Relaxed structures from a DFT study of an adlayer of Cp on Si-terminated hexagonal MoSi2(10-11)

They can include metastable forms and reference structures, such as a clean host or a free molecule. Learned potentials proposed many of the starting structures, and made any amorphous part.

A slab (C15H15Mo30Si70), relaxed in rev-vdW-DF2 with the first 45 atoms held:
130
Lattice="13.8718 0 0 -5.2924 12.8226 0 0 0 25" pbc="T T F"
Si 7.802 1.327 6.018
Si 2.546 1.763 6
Si 3.97 3.891 6.018
Si -1.287 4.328 6
Si 0.137 6.456 6.018
Si 8.752 6.892 6
Si -3.696 9.02 6.018
Si 4.919 9.457 6
Si 6.343 11.585 6.018
Si 1.086 12.021 6
Si 11.927 1.24 6.596
Si 8.094 3.804 6.596
Si 4.261 6.369 6.596
Si 0.429 8.933 6.596
Si -3.404 11.498 6.596
Si 5.538 2.025 7.139
Mo 0.258 2.458 7.148
Si 1.705 4.59 7.139
Mo 10.297 5.023 7.148
Si -2.128 7.154 7.139
Mo 6.464 7.587 7.148
Si 7.911 9.719 7.139
Mo 2.631 10.152 7.148
Si 4.079 12.283 7.139
Mo -1.202 12.716 7.148
Mo 9.633 1.958 7.717
Mo 5.8 4.523 7.717
Mo 1.968 7.087 7.717
Mo -1.865 9.652 7.717
Mo 8.174 12.216 7.717
Mo 7.054 0.176 8.287
Si 1.803 0.589 8.296
Mo 3.221 2.74 8.287
Si 11.842 3.153 8.296
Mo -0.612 5.305 8.287
Si 8.009 5.718 8.296
Mo 9.427 7.869 8.287
Si 4.176 8.282 8.296
Mo 5.594 10.434 8.287
Si 0.343 10.847 8.296
Si 11.172 0.112 8.839
Si 7.34 2.676 8.839
Si 3.507 5.241 8.839
Si -0.326 7.805 8.839
Si -4.159 10.37 8.839
Si 13.301 1.318 9.348
Si 4.698 0.876 9.418
Si 0.855 3.433 9.407
Si 9.483 3.89 9.382
Si 10.924 5.989 9.417
Si 5.635 6.454 9.37
Si 7.049 8.582 9.397
Si 1.813 9.016 9.353
Si 3.258 11.125 9.42
Si -2.019 11.588 9.375
Si -2.678 8.467 10.04
Si 4.982 3.342 10.058
Si 1.105 5.886 10.147
Si 7.351 11.042 10.052
Si 8.781 0.766 10.174
Si 2.446 1.577 10.48
Mo 10.973 1.981 10.524
Si 8.659 6.702 10.477
Mo 3.301 7.087 10.511
Si 1.014 11.85 10.546
Mo -4.292 12.205 10.532
Si -1.383 4.12 10.647
Mo 7.224 4.497 10.579
Si 4.794 9.267 10.562
Mo -0.44 9.625 10.569
Mo 2.717 4.075 11.128
Mo 8.898 9.167 11.102
Mo 6.498 1.485 11.174
Mo -1.165 6.616 11.171
Mo 5.12 11.769 11.178
Mo 0.111 2.161 11.526
Mo 2.469 9.887 11.547
Mo 10.148 4.83 11.586
Mo 6.319 7.39 11.558
Mo -1.382 12.507 11.597
Si 8.707 2.743 11.831
Si 1.044 7.836 11.818
Si -2.761 10.415 11.818
Si 12.664 0.086 11.877
Si 4.983 5.306 11.899
Si 10.352 7.321 12.229
Si 6.598 9.833 12.246
Si 4.101 2.166 12.28
Si 0.498 4.474 12.309
Si 2.893 12.185 12.33
Si 1.807 0.649 12.746
Si 8.031 5.878 12.695
Si 0.316 10.888 12.675
Si 8.711 11.05 12.749
Si 11.872 2.872 12.838
Si 6.142 3.428 12.784
Si 4.158 8.086 12.785
Si -1.482 8.604 12.752
Si 10.562 0.831 12.895
Si 2.867 5.92 12.854
C 6.753 1.26 13.617
C -0.915 6.382 13.596
C 8.653 2.639 13.823
C 0.987 7.755 13.817
C 7.931 0.32 13.938
C 0.261 5.439 13.921
H 5.792 0.891 13.995
H -1.873 6.008 13.974
C -0.499 7.763 14.138
C 9.152 1.232 14.166
C 7.169 2.643 14.154
C 1.485 6.349 14.153
H 9.23 3.446 14.287
H 1.565 8.561 14.28
C -4.636 11.39 14.643
H 0.074 4.782 14.788
H 2.455 12.484 14.804
C -4.018 12.751 14.832
H -3.693 9.367 15.009
H 0.654 0.797 15.056
C -3.59 10.451 15.062
H 8.255 11.262 15.131
H 9.552 1.161 15.191
H 6.953 2.847 15.218
H 1.893 6.269 15.174
H -0.723 7.968 15.201
C -2.737 12.538 15.395
C -2.472 11.155 15.476
H 3.258 0.507 15.654
H -1.527 10.714 15.791

A slab (C15H15Mo30Si70), relaxed in rev-vdW-DF2 with the first 45 atoms held:
130
Lattice="13.8718 0 0 -5.2924 12.8226 0 0 0 25" pbc="T T F"
Si 7.802 1.327 6.018
Si 2.546 1.763 6
Si 3.97 3.891 6.018
Si -1.287 4.328 6
Si 0.137 6.456 6.018
Si 8.752 6.892 6
Si -3.696 9.02 6.018
Si 4.919 9.457 6
Si 6.343 11.585 6.018
Si 1.086 12.021 6
Si 11.927 1.24 6.596
Si 8.094 3.804 6.596
Si 4.261 6.369 6.596
Si 0.429 8.933 6.596
Si -3.404 11.498 6.596
Si 5.538 2.025 7.139
Mo 0.258 2.458 7.148
Si 1.705 4.59 7.139
Mo 10.297 5.023 7.148
Si -2.128 7.154 7.139
Mo 6.464 7.587 7.148
Si 7.911 9.719 7.139
Mo 2.631 10.152 7.148
Si 4.079 12.283 7.139
Mo -1.202 12.716 7.148
Mo 9.633 1.958 7.717
Mo 5.8 4.523 7.717
Mo 1.968 7.087 7.717
Mo -1.865 9.652 7.717
Mo 8.174 12.216 7.717
Mo 7.054 0.176 8.287
Si 1.803 0.589 8.296
Mo 3.221 2.74 8.287
Si 11.842 3.153 8.296
Mo -0.612 5.305 8.287
Si 8.009 5.718 8.296
Mo 9.427 7.869 8.287
Si 4.176 8.282 8.296
Mo 5.594 10.434 8.287
Si 0.343 10.847 8.296
Si 11.172 0.112 8.839
Si 7.34 2.676 8.839
Si 3.507 5.241 8.839
Si -0.326 7.805 8.839
Si -4.159 10.37 8.839
Si 4.687 0.886 9.413
Si 13.307 1.319 9.352
Si 0.854 3.439 9.419
Si 9.482 3.882 9.387
Si 10.914 5.98 9.422
Si 5.639 6.447 9.375
Si 7.051 8.576 9.401
Si 1.813 9.018 9.377
Si 3.252 11.136 9.415
Si -2.028 11.585 9.377
Si -2.683 8.457 10.049
Si 8.816 0.789 10.058
Si 4.98 3.35 10.062
Si 7.339 11.043 10.059
Si 1.101 5.888 10.181
Si 2.429 1.583 10.495
Mo 11.02 1.963 10.477
Si 8.653 6.689 10.479
Mo 3.297 7.099 10.525
Si 0.98 11.833 10.487
Mo -4.306 12.202 10.543
Si -1.395 4.114 10.649
Mo 7.21 4.516 10.553
Si 4.791 9.255 10.58
Mo -0.448 9.629 10.586
Mo 8.887 9.162 11.106
Mo 6.533 1.461 11.153
Mo 2.74 4.071 11.177
Mo -1.179 6.601 11.179
Mo 5.075 11.753 11.17
Mo 0.083 2.155 11.561
Mo 10.11 4.781 11.616
Mo 6.326 7.363 11.562
Mo 2.492 9.961 11.584
Mo -1.377 12.511 11.599
Si 12.562 0.118 11.844
Si 8.763 2.659 11.83
Si 1.046 7.883 11.845
Si -2.759 10.409 11.817
Si 4.996 5.258 11.897
Si 6.594 9.817 12.23
Si 2.767 12.425 12.215
Si 4.18 2.13 12.272
Si 0.49 4.469 12.325
Si 10.303 7.273 12.252
Si 1.792 0.639 12.748
Si 8.01 5.798 12.749
Si 0.373 11.012 12.704
Si 8.688 11.097 12.724
Si 10.277 0.988 12.841
Si 11.753 2.89 12.831
Si 6.309 3.391 12.755
Si 4.17 8.055 12.821
Si -1.516 8.571 12.751
Si 2.871 5.961 12.887
C -0.935 6.375 13.601
C 0.96 7.758 13.832
C 0.243 5.436 13.931
H -1.893 5.997 13.975
C -0.528 7.758 14.148
C 1.461 6.35 14.168
H 1.533 8.564 14.303
C 6.843 3.742 14.638
C -4.671 11.409 14.629
H 0.052 4.78 14.798
C 7.386 5.134 14.833
C -4.049 12.763 14.841
H 7.905 1.776 15
H 6.721 5.98 15.008
H -3.726 9.379 14.951
C -3.624 10.461 15.026
H 0.627 0.812 15.063
C 7.938 2.863 15.066
H 5.874 3.567 15.138
H 8.219 11.273 15.111
H 1.862 6.272 15.192
H -0.756 7.957 15.211
C 8.659 4.992 15.431
C -2.769 12.54 15.401
C 9.004 3.625 15.508
C -2.505 11.156 15.456
H 3.231 0.503 15.667
H 9.311 5.821 15.708
H 9.969 3.236 15.829
H -1.559 10.709 15.758

A slab (C15H15Mo30Si70), relaxed in rev-vdW-DF2 with the first 45 atoms held:
130
Lattice="13.8718 0 0 -5.2924 12.8226 0 0 0 25" pbc="T T F"
Si 7.802 1.327 6.018
Si 2.546 1.763 6
Si 3.97 3.891 6.018
Si -1.287 4.328 6
Si 0.137 6.456 6.018
Si 8.752 6.892 6
Si -3.696 9.02 6.018
Si 4.919 9.457 6
Si 6.343 11.585 6.018
Si 1.086 12.021 6
Si 11.927 1.24 6.596
Si 8.094 3.804 6.596
Si 4.261 6.369 6.596
Si 0.429 8.933 6.596
Si -3.404 11.498 6.596
Si 5.538 2.025 7.139
Mo 0.258 2.458 7.148
Si 1.705 4.59 7.139
Mo 10.297 5.023 7.148
Si -2.128 7.154 7.139
Mo 6.464 7.587 7.148
Si 7.911 9.719 7.139
Mo 2.631 10.152 7.148
Si 4.079 12.283 7.139
Mo -1.202 12.716 7.148
Mo 9.633 1.958 7.717
Mo 5.8 4.523 7.717
Mo 1.968 7.087 7.717
Mo -1.865 9.652 7.717
Mo 8.174 12.216 7.717
Mo 7.054 0.176 8.287
Si 1.803 0.589 8.296
Mo 3.221 2.74 8.287
Si 11.842 3.153 8.296
Mo -0.612 5.305 8.287
Si 8.009 5.718 8.296
Mo 9.427 7.869 8.287
Si 4.176 8.282 8.296
Mo 5.594 10.434 8.287
Si 0.343 10.847 8.296
Si 11.172 0.112 8.839
Si 7.34 2.676 8.839
Si 3.507 5.241 8.839
Si -0.326 7.805 8.839
Si -4.159 10.37 8.839
Si 4.702 0.877 9.418
Si 13.298 1.318 9.35
Si 0.852 3.436 9.407
Si 9.485 3.891 9.381
Si 10.925 5.991 9.417
Si 5.633 6.452 9.371
Si 7.041 8.581 9.392
Si 1.814 9.017 9.354
Si 3.259 11.125 9.42
Si -2.017 11.591 9.376
Si -2.676 8.466 10.041
Si 7.356 11.042 10.046
Si 4.984 3.345 10.056
Si 1.105 5.891 10.149
Si 8.785 0.763 10.17
Si 2.444 1.581 10.473
Mo 10.974 1.987 10.517
Si 8.659 6.697 10.473
Mo 3.302 7.089 10.511
Mo -4.287 12.195 10.538
Si -1.385 4.129 10.639
Mo 7.226 4.499 10.579
Si 4.793 9.268 10.564
Mo -0.442 9.628 10.57
Si 1.014 11.851 10.552
Mo 2.72 4.078 11.133
Mo 8.891 9.153 11.078
Mo 6.502 1.487 11.173
Mo -1.165 6.622 11.178
Mo 5.132 11.775 11.176
Mo 0.096 2.17 11.534
Mo 2.47 9.889 11.549
Mo 10.15 4.833 11.587
Mo 6.317 7.39 11.556
Mo -1.383 12.511 11.6
Si 8.712 2.742 11.821
Si 1.045 7.839 11.82
Si -2.766 10.408 11.809
Si 12.698 0.054 11.888
Si 4.982 5.308 11.904
Si 10.349 7.326 12.227
Si 6.616 9.833 12.231
Si 4.142 2.186 12.262
Si 0.5 4.48 12.311
Si 2.907 12.185 12.329
Si 1.838 0.752 12.723
Si 8.032 5.886 12.695
Si 0.31 10.881 12.683
Si 11.846 2.919 12.817
Si 6.167 3.442 12.786
Si 4.159 8.086 12.786
Si -1.482 8.624 12.765
Si 8.715 10.987 12.797
Si 10.588 0.841 12.879
Si 2.866 5.923 12.859
C 6.774 1.26 13.617
C -0.915 6.386 13.599
C 8.673 2.641 13.817
C 0.988 7.758 13.819
C 7.957 0.324 13.936
C 0.261 5.441 13.924
H 5.817 0.89 14
H -1.873 6.014 13.979
C -0.496 7.765 14.14
C 9.177 1.238 14.16
C 7.189 2.643 14.152
C 1.485 6.351 14.157
H 9.248 3.453 14.275
H 1.567 8.563 14.283
C 9.187 10.97 14.715
H 0.075 4.782 14.79
H 2.485 12.488 14.804
H 9.555 9.942 14.864
H -2.681 12.035 14.896
C -3.755 12.074 15.063
H 9.582 1.168 15.184
H 6.976 2.848 15.216
H 1.892 6.272 15.178
H -0.719 7.972 15.202
H 7 10.754 15.314
C 7.911 11.351 15.362
C 0.835 0.202 15.771
C 8.055 12.589 15.932
H 1.238 1.149 16.131
H 12.561 0.34 16.421

A slab (C15H15Mo30Si70), relaxed in rev-vdW-DF2 with the first 45 atoms held:
130
Lattice="13.8718 0 0 -5.2924 12.8226 0 0 0 25" pbc="T T F"
Si 7.802 1.327 6.018
Si 2.546 1.763 6
Si 3.97 3.891 6.018
Si -1.287 4.328 6
Si 0.137 6.456 6.018
Si 8.752 6.892 6
Si -3.696 9.02 6.018
Si 4.919 9.457 6
Si 6.343 11.585 6.018
Si 1.086 12.021 6
Si 11.927 1.24 6.596
Si 8.094 3.804 6.596
Si 4.261 6.369 6.596
Si 0.429 8.933 6.596
Si -3.404 11.498 6.596
Si 5.538 2.025 7.139
Mo 0.258 2.458 7.148
Si 1.705 4.59 7.139
Mo 10.297 5.023 7.148
Si -2.128 7.154 7.139
Mo 6.464 7.587 7.148
Si 7.911 9.719 7.139
Mo 2.631 10.152 7.148
Si 4.079 12.283 7.139
Mo -1.202 12.716 7.148
Mo 9.633 1.958 7.717
Mo 5.8 4.523 7.717
Mo 1.968 7.087 7.717
Mo -1.865 9.652 7.717
Mo 8.174 12.216 7.717
Mo 7.054 0.176 8.287
Si 1.803 0.589 8.296
Mo 3.221 2.74 8.287
Si 11.842 3.153 8.296
Mo -0.612 5.305 8.287
Si 8.009 5.718 8.296
Mo 9.427 7.869 8.287
Si 4.176 8.282 8.296
Mo 5.594 10.434 8.287
Si 0.343 10.847 8.296
Si 11.172 0.112 8.839
Si 7.34 2.676 8.839
Si 3.507 5.241 8.839
Si -0.326 7.805 8.839
Si -4.159 10.37 8.839
Si 4.678 0.887 9.407
Si 13.308 1.318 9.355
Si 0.856 3.438 9.419
Si 9.484 3.883 9.388
Si 10.918 5.981 9.422
Si 5.636 6.447 9.377
Si 7.049 8.578 9.403
Si 1.814 9.019 9.374
Si 3.253 11.138 9.415
Si -2.03 11.583 9.378
Si -2.681 8.461 10.047
Si 8.819 0.788 10.056
Si 4.985 3.352 10.058
Si 7.337 11.046 10.063
Si 1.106 5.887 10.176
Si 2.426 1.583 10.494
Mo 11.019 1.966 10.48
Si 8.653 6.694 10.472
Mo 3.298 7.104 10.52
Si 0.979 11.829 10.482
Mo -4.308 12.204 10.543
Mo 7.216 4.505 10.556
Si 4.79 9.263 10.575
Mo -0.446 9.631 10.587
Si -1.391 4.116 10.652
Mo 6.525 1.45 11.128
Mo 8.889 9.164 11.111
Mo 2.751 4.076 11.175
Mo -1.173 6.603 11.176
Mo 5.073 11.76 11.181
Mo 0.086 2.159 11.563
Mo 10.111 4.784 11.62
Mo 6.312 7.366 11.57
Mo 2.494 9.962 11.582
Mo -1.381 12.51 11.597
Si 12.558 0.128 11.843
Si 8.751 2.655 11.814
Si 1.051 7.882 11.837
Si -2.76 10.41 11.822
Si 5.035 5.226 11.922
Si 10.341 7.293 12.237
Si 6.595 9.82 12.237
Si 2.758 12.428 12.208
Si 4.187 2.128 12.259
Si 0.506 4.47 12.326
Si 8.034 5.866 12.716
Si 0.374 11.02 12.703
Si 8.684 11.102 12.726
Si 1.794 0.639 12.751
Si 11.758 2.9 12.832
Si 6.292 3.322 12.807
Si 4.154 8.09 12.806
Si -1.494 8.582 12.755
Si 10.252 1.028 12.858
Si 2.893 5.967 12.872
C -0.915 6.377 13.601
C 0.979 7.761 13.827
C 0.267 5.441 13.93
H -1.871 5.997 13.979
C -0.509 7.76 14.146
C 1.485 6.356 14.162
H 1.55 8.571 14.293
C -4.681 11.423 14.63
C 6.774 3.295 14.725
H 0.079 4.786 14.798
C -4.036 12.768 14.836
H 7.147 2.27 14.873
H 8.776 4.359 14.896
H -3.77 9.378 14.958
C -3.65 10.459 15.029
H 0.654 0.823 15.071
C 7.701 4.406 15.055
H 8.207 11.306 15.112
H 1.891 6.278 15.185
H -0.735 7.958 15.21
H 4.587 3.086 15.33
C 5.499 3.68 15.374
C -2.758 12.523 15.396
C -2.518 11.136 15.455
H 3.255 0.473 15.662
C 6.995 5.369 15.746
H -1.58 10.674 15.759
C 5.639 4.93 15.919
H 7.394 6.324 16.088
H 4.85 5.51 16.397

A slab (C20H20Mo30Si70), relaxed in rev-vdW-DF2 with the first 45 atoms held:
140
Lattice="13.8718 0 0 -5.2924 12.8226 0 0 0 25" pbc="T T F"
Si 7.802 1.327 6.018
Si 2.546 1.763 6
Si 3.97 3.891 6.018
Si -1.287 4.328 6
Si 0.137 6.456 6.018
Si 8.752 6.892 6
Si -3.696 9.02 6.018
Si 4.919 9.457 6
Si 6.343 11.585 6.018
Si 1.086 12.021 6
Si 11.927 1.24 6.596
Si 8.094 3.804 6.596
Si 4.261 6.369 6.596
Si 0.429 8.933 6.596
Si -3.404 11.498 6.596
Si 5.538 2.025 7.139
Mo 0.258 2.458 7.148
Si 1.705 4.59 7.139
Mo 10.297 5.023 7.148
Si -2.128 7.154 7.139
Mo 6.464 7.587 7.148
Si 7.911 9.719 7.139
Mo 2.631 10.152 7.148
Si 4.079 12.283 7.139
Mo -1.202 12.716 7.148
Mo 9.633 1.958 7.717
Mo 5.8 4.523 7.717
Mo 1.968 7.087 7.717
Mo -1.865 9.652 7.717
Mo 8.174 12.216 7.717
Mo 7.054 0.176 8.287
Si 1.803 0.589 8.296
Mo 3.221 2.74 8.287
Si 11.842 3.153 8.296
Mo -0.612 5.305 8.287
Si 8.009 5.718 8.296
Mo 9.427 7.869 8.287
Si 4.176 8.282 8.296
Mo 5.594 10.434 8.287
Si 0.343 10.847 8.296
Si 11.172 0.112 8.839
Si 7.34 2.676 8.839
Si 3.507 5.241 8.839
Si -0.326 7.805 8.839
Si -4.159 10.37 8.839
Si 13.307 1.317 9.346
Si 4.684 0.875 9.412
Si 0.853 3.44 9.416
Si 9.486 3.882 9.379
Si 10.926 5.978 9.415
Si 5.647 6.456 9.372
Si 7.053 8.589 9.39
Si 1.803 9.024 9.359
Si 3.249 11.144 9.398
Si -2.031 11.583 9.376
Si 8.819 0.796 10.05
Si 4.987 3.332 10.03
Si -2.687 8.454 10.045
Si 7.336 11.041 10.059
Si 1.127 5.906 10.18
Si 2.42 1.573 10.489
Mo 11.028 1.966 10.471
Si 8.674 6.679 10.477
Si 0.982 11.838 10.487
Mo -4.313 12.195 10.547
Si -1.392 4.112 10.628
Mo 7.216 4.512 10.558
Mo 3.33 7.15 10.624
Si 4.786 9.241 10.629
Mo -0.456 9.624 10.578
Mo 6.537 1.47 11.147
Mo 8.884 9.152 11.096
Mo 5.061 11.751 11.14
Mo 2.733 4.056 11.17
Mo -1.172 6.6 11.174
Mo 2.448 10.008 11.527
Mo 0.08 2.144 11.553
Mo 10.128 4.777 11.601
Mo 6.374 7.319 11.573
Mo -1.383 12.506 11.601
Si 12.547 0.115 11.843
Si 8.776 2.659 11.831
Si 5.013 5.159 11.834
Si 1.072 7.888 11.846
Si -2.768 10.398 11.816
Si 4.186 2.129 12.244
Si 6.604 9.785 12.232
Si 2.77 12.451 12.205
Si 0.447 4.457 12.309
Si 10.307 7.272 12.251
Si 1.787 0.635 12.748
Si -1.504 8.574 12.743
Si 0.343 10.989 12.69
Si 8.668 11.088 12.724
Si 10.269 0.979 12.832
Si 11.753 2.878 12.822
Si 6.321 3.373 12.767
Si 8.063 5.753 12.762
Si 2.83 5.769 12.957
Si 4.562 7.292 13.173
C -0.961 6.377 13.595
C 0.959 7.721 13.811
C 0.192 5.41 13.923
H -1.926 6.021 13.974
C -0.527 7.753 14.142
H 3.495 10.195 14.12
C 1.427 6.3 14.171
H 1.544 8.523 14.284
C 4.293 9.63 14.606
C -4.684 11.398 14.63
C 6.85 3.754 14.657
H -0.017 4.75 14.783
C 7.568 5.076 14.788
H 5.882 11.133 14.802
H -3.769 9.348 14.928
C -4.042 12.739 14.854
H 7.02 5.982 15.046
C 4.225 8.215 14.96
C 5.543 10.107 14.95
C -3.651 10.429 15.017
H 0.65 0.798 15.08
H 7.664 1.684 15.057
C 7.834 2.76 15.089
H 5.862 3.709 15.144
H 8.209 11.28 15.121
H 1.774 6.23 15.219
H -0.749 7.955 15.206
C 8.845 4.782 15.343
H 3.287 7.78 15.315
C -2.521 11.103 15.447
C -2.763 12.492 15.404
C 9.01 3.39 15.463
H 9.611 5.527 15.558
C 6.266 9.059 15.632
H 3.25 0.441 15.673
C 5.477 7.938 15.681
H -1.579 10.64 15.74
H 9.928 2.887 15.761
H 7.275 9.149 16.035
H 5.708 6.992 16.165

A slab (C20H20Mo30Si70), relaxed in rev-vdW-DF2 with the first 45 atoms held:
140
Lattice="13.8718 0 0 -5.2924 12.8226 0 0 0 25" pbc="T T F"
Si 7.802 1.327 6.018
Si 2.546 1.763 6
Si 3.97 3.891 6.018
Si -1.287 4.328 6
Si 0.137 6.456 6.018
Si 8.752 6.892 6
Si -3.696 9.02 6.018
Si 4.919 9.457 6
Si 6.343 11.585 6.018
Si 1.086 12.021 6
Si 11.927 1.24 6.596
Si 8.094 3.804 6.596
Si 4.261 6.369 6.596
Si 0.429 8.933 6.596
Si -3.404 11.498 6.596
Si 5.538 2.025 7.139
Mo 0.258 2.458 7.148
Si 1.705 4.59 7.139
Mo 10.297 5.023 7.148
Si -2.128 7.154 7.139
Mo 6.464 7.587 7.148
Si 7.911 9.719 7.139
Mo 2.631 10.152 7.148
Si 4.079 12.283 7.139
Mo -1.202 12.716 7.148
Mo 9.633 1.958 7.717
Mo 5.8 4.523 7.717
Mo 1.968 7.087 7.717
Mo -1.865 9.652 7.717
Mo 8.174 12.216 7.717
Mo 7.054 0.176 8.287
Si 1.803 0.589 8.296
Mo 3.221 2.74 8.287
Si 11.842 3.153 8.296
Mo -0.612 5.305 8.287
Si 8.009 5.718 8.296
Mo 9.427 7.869 8.287
Si 4.176 8.282 8.296
Mo 5.594 10.434 8.287
Si 0.343 10.847 8.296
Si 11.172 0.112 8.839
Si 7.34 2.676 8.839
Si 3.507 5.241 8.839
Si -0.326 7.805 8.839
Si -4.159 10.37 8.839
Si 13.307 1.317 9.346
Si 4.684 0.876 9.412
Si 0.853 3.44 9.416
Si 9.486 3.882 9.379
Si 10.926 5.978 9.415
Si 5.647 6.455 9.372
Si 7.053 8.589 9.39
Si 1.803 9.024 9.358
Si 3.249 11.143 9.398
Si -2.03 11.583 9.376
Si 8.819 0.796 10.049
Si 4.987 3.333 10.031
Si -2.687 8.455 10.045
Si 7.336 11.041 10.059
Si 1.127 5.906 10.18
Si 2.42 1.574 10.488
Mo 11.028 1.965 10.471
Si 8.674 6.679 10.476
Si 0.982 11.838 10.487
Mo -4.313 12.195 10.546
Si -1.392 4.113 10.628
Mo 7.216 4.511 10.557
Mo 3.33 7.151 10.624
Si 4.786 9.242 10.63
Mo -0.456 9.625 10.578
Mo 6.538 1.47 11.147
Mo 8.885 9.152 11.097
Mo 5.062 11.751 11.141
Mo 2.734 4.057 11.17
Mo -1.172 6.601 11.174
Mo 2.448 10.008 11.526
Mo 0.08 2.146 11.553
Mo 10.128 4.777 11.601
Mo 6.375 7.32 11.573
Mo -1.384 12.507 11.601
Si 12.551 0.113 11.846
Si 8.778 2.658 11.829
Si 5.016 5.156 11.841
Si 1.072 7.887 11.845
Si -2.766 10.399 11.814
Si 4.187 2.131 12.245
Si 6.605 9.786 12.232
Si 2.769 12.451 12.205
Si 0.447 4.458 12.309
Si 10.309 7.273 12.251
Si 1.786 0.639 12.745
Si -1.503 8.575 12.743
Si 0.344 10.99 12.69
Si 8.674 11.086 12.726
Si 10.271 0.978 12.832
Si 11.754 2.879 12.822
Si 6.326 3.369 12.77
Si 8.064 5.758 12.76
Si 2.83 5.77 12.958
Si 4.56 7.296 13.169
C -0.961 6.378 13.596
C 0.959 7.723 13.81
C 0.193 5.411 13.923
H -1.926 6.022 13.975
C -0.527 7.755 14.142
H 3.549 10.226 14.119
C 1.428 6.302 14.171
H 1.544 8.525 14.282
C 4.328 9.641 14.61
C -4.661 11.392 14.628
C 6.88 3.733 14.653
H -0.017 4.751 14.783
C 7.557 5.073 14.797
H 5.949 11.106 14.83
H -3.687 9.37 14.93
C -4.058 12.751 14.852
H 7.758 1.685 15.038
H 6.981 5.967 15.035
C 4.226 8.226 14.954
C 5.586 10.087 14.967
C -3.6 10.453 15.017
H 0.609 0.795 15.064
C 7.895 2.766 15.079
H 8.241 11.244 15.129
H 5.9 3.654 15.155
H 1.774 6.232 15.219
H -0.748 7.957 15.207
H 3.275 7.81 15.299
C 8.835 4.818 15.359
C -2.778 12.542 15.412
C 9.045 3.43 15.469
C -2.494 11.16 15.457
H 9.575 5.586 15.586
C 6.28 9.018 15.646
H 3.21 0.513 15.687
C 5.466 7.916 15.683
H 9.977 2.955 15.771
H -1.541 10.725 15.756
H 7.288 9.082 16.057
H 5.67 6.962 16.164

A slab (C20H20Mo30Si70), relaxed in rev-vdW-DF2 with the first 45 atoms held:
140
Lattice="13.8718 0 0 -5.2924 12.8226 0 0 0 25" pbc="T T F"
Si 7.802 1.327 6.018
Si 2.546 1.763 6
Si 3.97 3.891 6.018
Si -1.287 4.328 6
Si 0.137 6.456 6.018
Si 8.752 6.892 6
Si -3.696 9.02 6.018
Si 4.919 9.457 6
Si 6.343 11.585 6.018
Si 1.086 12.021 6
Si 11.927 1.24 6.596
Si 8.094 3.804 6.596
Si 4.261 6.369 6.596
Si 0.429 8.933 6.596
Si -3.404 11.498 6.596
Si 5.538 2.025 7.139
Mo 0.258 2.458 7.148
Si 1.705 4.59 7.139
Mo 10.297 5.023 7.148
Si -2.128 7.154 7.139
Mo 6.464 7.587 7.148
Si 7.911 9.719 7.139
Mo 2.631 10.152 7.148
Si 4.079 12.283 7.139
Mo -1.202 12.716 7.148
Mo 9.633 1.958 7.717
Mo 5.8 4.523 7.717
Mo 1.968 7.087 7.717
Mo -1.865 9.652 7.717
Mo 8.174 12.216 7.717
Mo 7.054 0.176 8.287
Si 1.803 0.589 8.296
Mo 3.221 2.74 8.287
Si 11.842 3.153 8.296
Mo -0.612 5.305 8.287
Si 8.009 5.718 8.296
Mo 9.427 7.869 8.287
Si 4.176 8.282 8.296
Mo 5.594 10.434 8.287
Si 0.343 10.847 8.296
Si 11.172 0.112 8.839
Si 7.34 2.676 8.839
Si 3.507 5.241 8.839
Si -0.326 7.805 8.839
Si -4.159 10.37 8.839
Si 5.644 6.448 9.347
Si 4.671 0.888 9.401
Si 13.313 1.327 9.372
Si 0.88 3.449 9.425
Si 9.473 3.888 9.38
Si 10.89 6.006 9.407
Si 7.06 8.566 9.418
Si 1.815 9.013 9.386
Si 3.254 11.108 9.422
Si -2.03 11.579 9.371
Si 8.811 0.766 10.047
Si -2.678 8.47 10.05
Si 4.958 3.346 10.065
Si 1.155 5.912 10.075
Si 7.313 11.01 10.173
Si -1.359 4.151 10.521
Mo 7.187 4.508 10.54
Si 8.632 6.707 10.492
Mo 3.365 7.11 10.456
Si 0.986 11.822 10.468
Mo -4.365 12.223 10.519
Si 2.408 1.577 10.579
Mo 11.044 1.936 10.575
Mo -0.454 9.636 10.56
Si 4.813 9.243 10.665
Mo 6.508 1.466 11.112
Mo -1.134 6.602 11.124
Mo 2.7 4.08 11.206
Mo 8.956 9.198 11.182
Mo 5.033 11.733 11.175
Mo 0.103 2.255 11.563
Mo 10.113 4.811 11.601
Mo 6.29 7.289 11.556
Mo 2.443 9.903 11.622
Mo -1.352 12.499 11.566
Si 12.551 0.178 11.829
Si 8.727 2.716 11.828
Si 4.917 5.243 11.821
Si 1.087 7.77 11.825
Si -2.656 10.374 11.865
Si 2.675 12.416 12.236
Si 4.212 2.129 12.25
Si 10.403 7.252 12.25
Si 6.708 9.595 12.329
Si 0.413 4.71 12.448
Si 11.827 3.237 12.672
Si 6.32 3.392 12.732
Si 0.379 11.006 12.71
Si 1.79 0.394 12.812
Si 10.003 0.895 12.751
Si 8.002 5.785 12.75
Si 2.666 6.114 12.814
Si -1.384 8.484 12.789
Si 4.074 8.015 12.85
Si 9.089 11.101 12.865
C 5.288 11.5 13.599
C 12.471 0.065 13.823
C 6.471 10.566 13.932
H 4.332 11.119 13.975
C 10.984 0.061 14.14
C 7.688 11.484 14.162
H 13.037 0.873 14.297
C 0.334 4.83 14.513
C 6.816 3.71 14.638
H 0.475 2.573 14.71
H -0.742 5.001 14.669
C -1.08 8.602 14.741
H 6.284 9.914 14.803
C 0.911 3.543 14.935
C 7.429 5.064 14.864
H 1.092 9.291 14.918
H 7.766 1.681 14.961
C 7.863 2.763 15.042
C 1.287 5.833 15.024
H 1.126 6.907 15.026
H -0.95 7.544 15.014
H 5.83 3.569 15.112
H 6.813 5.94 15.064
C 0.04 9.517 15.084
H 10.758 0.262 15.204
H -3.289 8.871 15.228
H 8.095 11.409 15.184
C -2.278 9.271 15.305
C 8.703 4.846 15.432
C 8.974 3.461 15.485
C 2.124 3.759 15.539
C 2.349 5.174 15.622
H 9.402 5.634 15.715
C -0.48 10.621 15.72
H 9.919 3.018 15.795
C -1.907 10.473 15.84
H 2.811 2.986 15.882
H 3.229 5.656 16.047
H 0.092 11.486 16.055
H -2.578 11.215 16.27
